Relaxed structures: Pnma TaVO5(010) on Fd-3m Ge(111)

1 cell of TaVO5(010) on 6 of Ge(111), with [001] along [1-21]; the film is strained by +1.0% and −0.3% in the plane and −0.2% along its normal. The learned potential PET-MAD placed the film on the substrate, for up to three pairs of terminations. DFT then relaxed up to 6 Å on each side of the interface, with the rest of the substrate held and the rest of the film rigid, and the same atoms of each slab alone.

The interface (84 Ge, 6 H, 70 O, 14 Ta and 14 V atoms), relaxed in r2SCAN+rVV10:
188
Lattice="0 6.9296 0 -12.0024 0 0 0 0 56" pbc="T T F"
H -9.992 1.156 6.504
H -5.991 1.156 6.504
H -1.99 1.156 6.504
H -11.992 4.621 6.504
H -7.991 4.621 6.504
H -3.99 4.621 6.504
Ge -9.993 1.157 8.045
Ge -5.992 1.157 8.045
Ge -1.992 1.157 8.045
Ge -11.994 4.622 8.045
Ge -7.993 4.622 8.045
Ge -3.992 4.622 8.045
Ge -11.994 2.312 8.825
Ge -7.994 2.312 8.825
Ge -3.993 2.312 8.825
Ge -9.994 5.776 8.825
Ge -5.993 5.776 8.825
Ge -1.992 5.776 8.825
Ge -11.995 2.311 11.27
Ge -7.994 2.311 11.27
Ge -3.993 2.311 11.27
Ge -9.994 5.775 11.27
Ge -5.994 5.775 11.27
Ge -1.993 5.775 11.27
Ge -11.995 0.001 12.092
Ge -7.995 0.001 12.092
Ge -3.994 0.001 12.092
Ge -9.995 3.465 12.092
Ge -5.994 3.465 12.092
Ge -1.994 3.465 12.092
Ge -8.002 0 14.541
Ge -4.001 0 14.541
Ge 0 0 14.541
Ge -10.002 3.465 14.541
Ge -6.001 3.465 14.541
Ge -2 3.465 14.541
Ge -10.002 1.155 15.357
Ge -6.001 1.155 15.357
Ge -2 1.155 15.357
Ge -8.002 4.62 15.357
Ge -4.001 4.62 15.357
Ge 0 4.62 15.357
Ge -10.002 1.155 17.807
Ge -6.001 1.155 17.807
Ge -2 1.155 17.807
Ge -8.002 4.62 17.807
Ge -4.001 4.62 17.807
Ge 0 4.62 17.807
Ge -8.002 2.31 18.624
Ge -4.001 2.31 18.624
Ge 0 2.31 18.624
Ge -10.002 5.775 18.624
Ge -6.001 5.775 18.624
Ge -2 5.775 18.624
Ge -8.002 2.31 21.074
Ge -4.001 2.31 21.074
Ge 0 2.31 21.074
Ge -10.002 5.775 21.074
Ge -6.001 5.775 21.074
Ge -2 5.775 21.074
Ge -8.002 0 21.891
Ge -4.001 0 21.891
Ge 0 0 21.891
Ge -10.002 3.465 21.891
Ge -6.001 3.465 21.891
Ge -2 3.465 21.891
Ge -0.029 0.018 24.31
Ge -2.027 3.492 24.321
Ge -4.024 6.904 24.335
Ge -9.98 3.441 24.351
Ge -6.015 3.437 24.389
Ge -8.003 6.892 24.372
Ge -2.044 1.185 25.086
Ge -11.995 4.633 25.054
Ge -10.027 1.11 25.156
Ge -5.993 1.109 25.219
Ge -4.015 4.608 25.215
Ge -8.01 4.592 25.273
Ge -2.179 1.275 27.518
Ge -11.895 4.699 27.469
Ge -10.098 0.93 27.615
Ge -5.879 1.036 27.707
Ge -4.054 4.492 27.703
Ge -8.08 4.609 27.787
Ge -0.06 2.354 28.121
Ge -1.991 5.838 28.075
Ge -8.032 2.121 28.168
Ge -6.004 5.652 28.674
Ge -4.023 2.283 28.83
Ge -10.094 5.677 28.849
O -0.133 2.696 29.926
O -1.624 6.405 29.865
O -8.067 1.533 29.981
O -7.2 3.853 31.066
O -3.954 5.791 31.214
V -8.254 2.497 31.347
O -9.858 3.094 31.405
Ta -5.704 5.01 31.414
V -2.228 5.967 31.372
Ta -11.761 3.534 31.521
O -1.521 4.438 31.668
O -6.536 6.229 32.448
O -1.829 0.145 32.603
O -4.977 3.64 32.564
O -11.097 5.129 32.555
O -7.886 1.62 32.744
O -0.203 2.3 32.763
O -5.503 1.28 34.025
O -2.909 2.358 33.967
V -4.607 2.72 34.005
O -8.925 6.213 33.981
Ta -7.231 0.222 34.085
Ta -1.241 1.349 34.121
V -10.626 5.8 34.052
O -11.57 0.245 34.314
O -10.951 4.742 35.331
O -6.471 5.949 35.336
O -2.074 0.133 35.394
O -7.931 1.422 35.428
O -0.573 2.518 35.447
O -5.041 3.61 35.376
V -8.367 2.327 36.813
O -10.066 2.669 36.811
Ta -11.792 3.592 36.809
O -7.515 3.792 36.813
O -1.394 4.769 36.813
Ta -5.81 4.879 36.811
O -4.062 5.764 36.803
V -2.378 6.17 36.815
O -2.049 0.124 38.216
O -7.944 1.457 38.208
O -0.534 2.49 38.173
O -5.1 3.561 38.18
O -11.016 4.862 38.201
O -6.519 5.974 38.192
Ta -7.236 0.135 39.575
O -11.656 0.241 39.573
O -5.537 1.226 39.575
Ta -1.255 1.423 39.575
O -2.98 2.343 39.579
V -4.68 2.688 39.575
V -10.669 5.773 39.582
O -8.985 6.182 39.57
O -0.51 2.521 40.94
O -2.026 0.146 40.963
O -7.942 1.453 40.952
O -5.103 3.56 40.968
O -10.998 4.891 40.986
O -6.526 5.969 40.958
V -8.367 2.327 42.344
O -10.066 2.669 42.342
Ta -11.792 3.592 42.34
O -7.515 3.792 42.343
O -1.394 4.769 42.343
Ta -5.81 4.879 42.341
O -4.062 5.764 42.334
V -2.378 6.17 42.345
O -2.049 0.124 43.746
O -7.944 1.457 43.739
O -0.534 2.49 43.703
O -5.1 3.561 43.711
O -11.016 4.862 43.731
O -6.519 5.974 43.722
O -5.361 1.105 44.948
O -2.882 2.402 44.938
V -4.546 2.561 44.936
O -11.522 0.328 44.981
Ta -7.247 0.232 45.092
Ta -1.175 1.317 45.132
V -10.606 5.804 45.074
O -8.886 6.213 45.179
O -2.064 0.054 46.394
O -7.618 1.581 46.47
O -4.895 3.415 46.452
O -11.021 5.048 46.465
O -6.404 5.987 46.486
O -0.54 2.344 46.593
Ta -5.569 4.747 47.512
O -9.72 3.16 47.676
Ta -11.707 3.51 47.849
V -8.147 2.482 47.915
V -2.283 6.161 47.934
O -1.101 4.892 48.063
O -4.038 5.503 48.246
O -6.896 3.798 48.414
O -2.008 0.288 49.054
O -8.189 1.461 49.105
O -11.853 2.8 49.412

The strained slab of Pnma TaVO5(010) alone (70 O, 14 Ta and 14 V atoms), relaxed in r2SCAN+rVV10:
98
Lattice="0 6.9296 0 -12.0024 0 0 0 0 33.6" pbc="T T F"
O -11.729 3.547 7.021
O -8.344 1.354 7.331
O -1.699 6.723 7.418
O -6.956 3.708 7.932
O -4.095 5.453 8.155
V -8.186 2.416 8.479
V -2.347 5.969 8.633
Ta -11.656 3.622 8.732
Ta -5.654 4.701 8.83
O -9.726 3.036 8.926
O -1.403 4.586 9.004
O -0.424 2.127 9.675
O -10.94 5.23 9.748
O -6.518 5.974 9.791
O -7.53 1.569 9.899
O -2.213 0.097 10.048
O -5.018 3.456 10.027
Ta -7.184 0.225 11.247
Ta -1.189 1.326 11.186
O -8.895 6.301 11.238
V -10.58 5.84 11.271
O -5.303 1.046 11.411
O -2.853 2.441 11.384
O -11.568 0.275 11.499
V -4.531 2.539 11.453
O -10.914 4.782 12.534
O -6.47 5.862 12.533
O -7.869 1.435 12.635
O -0.481 2.562 12.556
O -2.022 0.184 12.687
O -5.051 3.426 12.766
V -8.381 2.316 14
O -10.081 2.658 13.998
Ta -11.806 3.581 13.996
O -7.529 3.781 14
O -1.408 4.758 14
Ta -5.824 4.868 13.998
O -4.076 5.753 13.991
V -2.392 6.159 14.002
O -2.063 0.113 15.403
O -7.958 1.446 15.395
O -0.548 2.479 15.36
O -5.114 3.55 15.367
O -11.03 4.851 15.388
O -6.534 5.963 15.379
Ta -7.25 0.124 16.763
O -11.671 0.23 16.76
O -5.551 1.216 16.762
Ta -1.27 1.412 16.762
O -2.994 2.332 16.767
V -4.694 2.677 16.762
V -10.683 5.762 16.769
O -9 6.171 16.757
O -7.956 1.442 18.139
O -0.524 2.51 18.127
O -6.541 5.958 18.145
O -2.041 0.135 18.15
O -5.118 3.549 18.155
O -11.013 4.88 18.173
V -8.381 2.316 19.531
O -10.081 2.658 19.529
Ta -11.806 3.581 19.527
O -7.529 3.781 19.53
O -1.408 4.758 19.53
Ta -5.824 4.868 19.528
O -4.076 5.753 19.521
V -2.392 6.159 19.532
O -2.063 0.113 20.933
O -7.958 1.446 20.926
O -0.548 2.479 20.89
O -5.114 3.55 20.898
O -11.03 4.851 20.918
O -6.534 5.963 20.909
O -5.376 1.094 22.135
O -2.896 2.391 22.125
V -4.561 2.55 22.123
O -11.537 0.317 22.169
Ta -7.262 0.221 22.279
Ta -1.19 1.306 22.319
V -10.62 5.793 22.261
O -8.901 6.202 22.367
O -2.078 0.043 23.581
O -4.91 3.405 23.639
O -7.633 1.57 23.657
O -11.036 5.037 23.652
O -6.419 5.976 23.673
O -0.555 2.333 23.78
Ta -5.584 4.736 24.7
O -9.734 3.149 24.863
Ta -11.721 3.499 25.036
V -8.162 2.471 25.102
V -2.297 6.15 25.121
O -1.116 4.881 25.25
O -4.053 5.492 25.433
O -6.91 3.787 25.601
O -2.022 0.277 26.241
O -8.203 1.45 26.292
O -11.868 2.79 26.599
